Relaxed structures: P63/mmc WSe2(0001) on I4/mmm KAgO(101)

12 cells of WSe2(0001) on 2 of KAgO(101), with [1-210] along [010]; the film is strained by −1.3% and −2.3% in the plane and +1.2% along its normal. The learned potential PET-MAD placed the film on the substrate, for up to three pairs of terminations. DFT then relaxed up to 6 Å on each side of the interface, with the rest of the substrate held and the rest of the film rigid, and the same atoms of each slab alone.

The interface (32 Ag, 32 K, 32 O, 96 Se and 48 W atoms), relaxed in r2SCAN+rVV10:
240
Lattice="-6.4357 7.3546 0 -8.4048 -7.3546 0 0 0 57.6" pbc="T T F"
K -10.1 2.208 6.518
K -2.68 2.208 6.518
O -10.744 -2.945 7.483
O -9.76 4.41 7.483
K -6.911 -5.977 8.118
Ag -10.824 -1.007 8.054
Ag -3.404 -1.007 8.054
K -5.926 1.378 8.118
Ag -8.868 -3.241 8.185
Ag -7.883 4.114 8.185
O -10.837 0.964 8.686
O -3.417 0.964 8.686
O -6.989 -3.535 8.917
O -6.004 3.82 8.917
Ag -6.987 -1.585 9.547
Ag -8.943 0.684 9.47
Ag -1.523 0.684 9.47
Ag -6.003 5.769 9.547
K -4.544 -3.875 9.672
K -3.559 3.48 9.672
O -8.036 -6.992 10.212
O -7.051 0.362 10.212
K -7.859 -4.532 11.228
K -11.973 0.197 11.168
K -4.553 0.197 11.168
K -6.874 2.823 11.228
O -5.388 -4.715 12.152
O -4.404 2.64 12.152
K -7.856 -0.381 12.703
K -0.436 -0.381 12.703
Ag -5.407 -2.789 12.845
Ag -9.918 2.365 12.845
Ag -2.497 2.365 12.845
Ag -4.422 4.565 12.845
O -8.996 -5.225 13.553
O -12.809 -0.869 13.553
O -5.388 -0.869 13.553
O -8.011 2.129 13.553
Ag -8.977 -3.305 14.26
Ag -10.902 -1.105 14.26
Ag -3.482 -1.105 14.26
Ag -7.993 4.05 14.26
K -6.528 -5.713 14.403
K -5.544 1.642 14.403
O -8.996 -1.379 14.954
O -1.576 -1.379 14.954
K -6.528 -1.553 15.918
K -8.841 1.09 15.918
K -1.42 1.09 15.918
K -5.544 5.802 15.918
O -7.357 -6.438 16.882
O -6.373 0.917 16.882
K -9.825 -2.104 17.433
K -2.405 -2.104 17.433
Ag -7.376 -4.512 17.576
Ag -11.887 0.642 17.576
Ag -4.467 0.642 17.576
Ag -6.392 2.842 17.576
O -7.357 -2.592 18.283
O -9.981 0.406 18.283
O -2.56 0.406 18.283
O -6.373 4.763 18.283
Ag -5.451 -2.828 18.991
Ag -9.962 2.327 18.991
Ag -2.542 2.327 18.991
Ag -4.467 4.527 18.991
K -7.513 -0.081 19.133
K -0.092 -0.081 19.133
O -10.965 -3.102 19.683
O -3.545 -3.103 19.681
K -8.487 -3.292 20.637
K -3.367 -0.648 20.631
K -7.509 4.068 20.629
K -10.8 -0.658 20.66
O -7.332 6.54 21.637
O -8.346 -0.844 21.659
K -10.838 3.403 22.122
K -3.362 3.439 22.147
Ag -9.352 -6.228 22.331
Ag -13.816 -1.064 22.295
Ag -6.412 -1.099 22.283
Ag -8.42 1.103 22.32
O -8.407 3.056 22.943
O -9.331 -4.286 22.973
O -4.474 -1.36 22.952
O -11.913 -1.346 23.044
Ag -4.52 0.56 23.7
Ag -6.546 2.701 23.689
Ag -7.485 -4.614 23.77
K -9.451 -1.843 23.845
Ag -11.942 0.573 23.804
K -8.449 5.522 23.769
O -4.639 2.461 24.344
O -5.593 -4.876 24.462
K -5.223 -2.532 25.019
K -4.543 4.791 25.017
Se -9.568 -4.096 27.677
Se -6.42 -3.502 27.712
Se -11.687 -1.623 27.72
Se -8.535 -1.032 27.683
Se -5.369 -0.408 27.682
Se -2.189 0.201 27.674
Se -13.856 0.814 27.669
Se -10.689 1.425 27.659
Se -7.51 2.032 27.665
Se -4.336 2.638 27.66
Se -9.65 4.482 27.686
Se -6.492 5.104 27.687
W -7.809 -4.721 29.378
W -9.927 -2.264 29.381
W -6.768 -1.644 29.379
W -3.594 -1.028 29.364
W -12.087 0.216 29.373
W -8.921 0.811 29.363
W -5.737 1.429 29.36
W -2.576 2.038 29.364
W -11.061 3.248 29.368
W -7.883 3.863 29.364
W -4.711 4.473 29.366
W -6.853 6.941 29.369
Se -9.655 4.487 31.05
Se -9.575 -4.101 31.068
Se -6.396 -3.487 31.062
Se -11.713 -1.64 31.052
Se -8.536 -1.021 31.062
Se -5.361 -0.409 31.054
Se -2.193 0.199 31.052
Se -13.859 0.805 31.067
Se -10.68 1.426 31.065
Se -7.51 2.033 31.052
Se -4.339 2.648 31.061
Se -6.481 5.097 31.051
Se -7.804 -4.713 34.323
Se -9.949 -2.262 34.323
Se -6.775 -1.649 34.323
Se -3.602 -1.036 34.323
Se -12.094 0.19 34.323
Se -8.921 0.803 34.323
Se -5.747 1.415 34.323
Se -2.573 2.028 34.323
Se -11.066 3.254 34.323
Se -7.892 3.867 34.323
Se -4.718 4.48 34.323
Se -6.863 6.931 34.323
W -9.575 -4.099 36.01
W -6.401 -3.486 36.01
W -11.72 -1.647 36.01
W -8.546 -1.035 36.01
W -5.373 -0.422 36.01
W -2.199 0.191 36.01
W -13.865 0.804 36.01
W -10.691 1.417 36.01
W -7.518 2.03 36.01
W -4.344 2.643 36.01
W -9.663 4.481 36.01
W -6.489 5.094 36.01
Se -7.805 -4.713 37.697
Se -9.95 -2.262 37.697
Se -6.776 -1.649 37.697
Se -3.602 -1.036 37.697
Se -12.095 0.19 37.697
Se -8.921 0.803 37.697
Se -5.747 1.416 37.697
Se -2.574 2.028 37.697
Se -11.066 3.254 37.697
Se -7.893 3.867 37.697
Se -4.719 4.48 37.697
Se -6.864 6.932 37.697
Se -9.576 -4.099 40.949
Se -6.402 -3.486 40.949
Se -11.721 -1.648 40.949
Se -8.547 -1.035 40.949
Se -5.373 -0.422 40.949
Se -2.199 0.191 40.949
Se -13.866 0.804 40.949
Se -10.692 1.417 40.949
Se -7.518 2.03 40.949
Se -4.345 2.642 40.949
Se -9.664 4.481 40.949
Se -6.49 5.094 40.949
W -7.805 -4.714 42.635
W -9.95 -2.262 42.635
W -6.777 -1.649 42.635
W -3.603 -1.037 42.635
W -12.096 0.189 42.635
W -8.922 0.802 42.635
W -5.748 1.415 42.635
W -2.574 2.028 42.635
W -11.067 3.254 42.635
W -7.893 3.867 42.635
W -4.72 4.479 42.635
W -6.865 6.931 42.635
Se -9.575 -4.1 44.322
Se -6.402 -3.488 44.322
Se -11.721 -1.649 44.322
Se -8.547 -1.036 44.322
Se -5.373 -0.423 44.322
Se -2.199 0.19 44.322
Se -13.866 0.803 44.322
Se -10.692 1.416 44.322
Se -7.518 2.029 44.322
Se -4.345 2.641 44.322
Se -9.664 4.48 44.322
Se -6.49 5.093 44.322
Se -7.802 -4.711 47.636
Se -9.947 -2.26 47.636
Se -6.774 -1.647 47.636
Se -3.6 -1.034 47.636
Se -12.093 0.192 47.636
Se -8.919 0.805 47.636
Se -5.745 1.418 47.636
Se -2.571 2.03 47.636
Se -11.064 3.256 47.636
Se -7.89 3.869 47.636
Se -4.716 4.482 47.636
Se -6.862 6.934 47.636
W -9.573 -4.096 49.319
W -6.399 -3.483 49.319
W -11.718 -1.645 49.319
W -8.544 -1.032 49.319
W -5.371 -0.419 49.319
W -2.197 0.194 49.319
W -13.864 0.807 49.319
W -10.69 1.42 49.319
W -7.516 2.033 49.319
W -4.342 2.646 49.319
W -9.661 4.484 49.319
W -6.487 5.097 49.319
Se -7.803 -4.713 51.005
Se -9.948 -2.261 51.005
Se -6.774 -1.649 51.005
Se -3.6 -1.036 51.005
Se -12.093 0.19 51.005
Se -8.919 0.803 51.005
Se -5.745 1.416 51.005
Se -2.572 2.029 51.005
Se -11.064 3.255 51.005
Se -7.891 3.867 51.005
Se -4.717 4.48 51.005
Se -6.862 6.932 51.005

The strained slab of P63/mmc WSe2(0001) alone (96 Se and 48 W atoms), relaxed in r2SCAN+rVV10:
144
Lattice="-6.4357 7.3546 0 -8.4048 -7.3546 0 0 0 38.4" pbc="T T F"
Se -9.574 -4.114 7.529
Se -6.4 -3.501 7.529
Se -11.719 -1.663 7.529
Se -8.545 -1.05 7.529
Se -5.371 -0.437 7.529
Se -2.197 0.176 7.529
Se -13.864 0.789 7.529
Se -10.69 1.402 7.529
Se -7.516 2.015 7.529
Se -4.343 2.628 7.529
Se -9.662 4.466 7.529
Se -6.488 5.079 7.529
W -7.803 -4.73 9.215
W -9.948 -2.278 9.215
W -6.775 -1.665 9.215
W -3.601 -1.052 9.215
W -12.094 0.173 9.215
W -8.92 0.786 9.215
W -5.746 1.399 9.215
W -2.572 2.012 9.215
W -11.065 3.238 9.215
W -7.891 3.851 9.215
W -4.717 4.464 9.215
W -6.863 6.915 9.215
Se -9.573 -4.114 10.903
Se -6.4 -3.501 10.903
Se -11.719 -1.663 10.903
Se -8.545 -1.05 10.903
Se -5.371 -0.437 10.903
Se -2.197 0.176 10.903
Se -13.864 0.789 10.903
Se -10.69 1.402 10.903
Se -7.516 2.015 10.903
Se -4.342 2.627 10.903
Se -9.661 4.466 10.903
Se -6.488 5.079 10.903
Se -7.798 -4.735 14.201
Se -9.943 -2.284 14.201
Se -6.77 -1.671 14.201
Se -3.596 -1.058 14.201
Se -12.089 0.168 14.201
Se -8.915 0.781 14.201
Se -5.741 1.393 14.201
Se -2.567 2.006 14.201
Se -11.06 3.232 14.201
Se -7.886 3.845 14.201
Se -4.712 4.458 14.201
Se -6.858 6.909 14.201
W -9.569 -4.121 15.889
W -6.395 -3.508 15.889
W -11.714 -1.669 15.889
W -8.54 -1.057 15.889
W -5.367 -0.444 15.889
W -2.193 0.169 15.889
W -13.86 0.782 15.889
W -10.686 1.395 15.889
W -7.512 2.008 15.889
W -4.338 2.621 15.889
W -9.657 4.459 15.889
W -6.483 5.072 15.889
Se -7.799 -4.735 17.576
Se -9.944 -2.284 17.576
Se -6.77 -1.671 17.576
Se -3.596 -1.058 17.576
Se -12.089 0.168 17.576
Se -8.915 0.781 17.576
Se -5.742 1.394 17.576
Se -2.568 2.006 17.576
Se -11.061 3.232 17.576
Se -7.887 3.845 17.576
Se -4.713 4.458 17.576
Se -6.858 6.91 17.576
Se -9.57 -4.121 20.827
Se -6.396 -3.508 20.827
Se -11.715 -1.67 20.827
Se -8.541 -1.057 20.827
Se -5.367 -0.444 20.827
Se -2.194 0.169 20.827
Se -13.86 0.782 20.827
Se -10.686 1.395 20.827
Se -7.513 2.008 20.827
Se -4.339 2.62 20.827
Se -9.658 4.459 20.827
Se -6.484 5.072 20.827
W -7.799 -4.736 22.514
W -9.945 -2.284 22.514
W -6.771 -1.671 22.514
W -3.597 -1.059 22.514
W -12.09 0.167 22.514
W -8.916 0.78 22.514
W -5.742 1.393 22.514
W -2.568 2.006 22.514
W -11.061 3.232 22.514
W -7.888 3.845 22.514
W -4.714 4.457 22.514
W -6.859 6.909 22.514
Se -9.57 -4.122 24.2
Se -6.396 -3.51 24.2
Se -11.715 -1.671 24.2
Se -8.541 -1.058 24.2
Se -5.367 -0.445 24.2
Se -2.194 0.168 24.2
Se -13.86 0.781 24.2
Se -10.686 1.394 24.2
Se -7.513 2.006 24.2
Se -4.339 2.619 24.2
Se -9.658 4.458 24.2
Se -6.484 5.071 24.2
Se -7.796 -4.733 27.514
Se -9.941 -2.282 27.514
Se -6.768 -1.669 27.514
Se -3.594 -1.056 27.514
Se -12.087 0.17 27.514
Se -8.913 0.783 27.514
Se -5.739 1.396 27.514
Se -2.565 2.008 27.514
Se -11.058 3.234 27.514
Se -7.884 3.847 27.514
Se -4.71 4.46 27.514
Se -6.856 6.912 27.514
W -9.567 -4.118 29.197
W -6.393 -3.505 29.197
W -11.713 -1.667 29.197
W -8.539 -1.054 29.197
W -5.365 -0.441 29.197
W -2.191 0.172 29.197
W -13.858 0.785 29.197
W -10.684 1.398 29.197
W -7.51 2.011 29.197
W -4.336 2.624 29.197
W -9.655 4.462 29.197
W -6.481 5.075 29.197
Se -7.797 -4.735 30.884
Se -9.942 -2.283 30.884
Se -6.768 -1.671 30.884
Se -3.594 -1.058 30.884
Se -12.087 0.168 30.884
Se -8.913 0.781 30.884
Se -5.74 1.394 30.884
Se -2.566 2.007 30.884
Se -11.059 3.233 30.884
Se -7.885 3.845 30.884
Se -4.711 4.458 30.884
Se -6.856 6.91 30.884
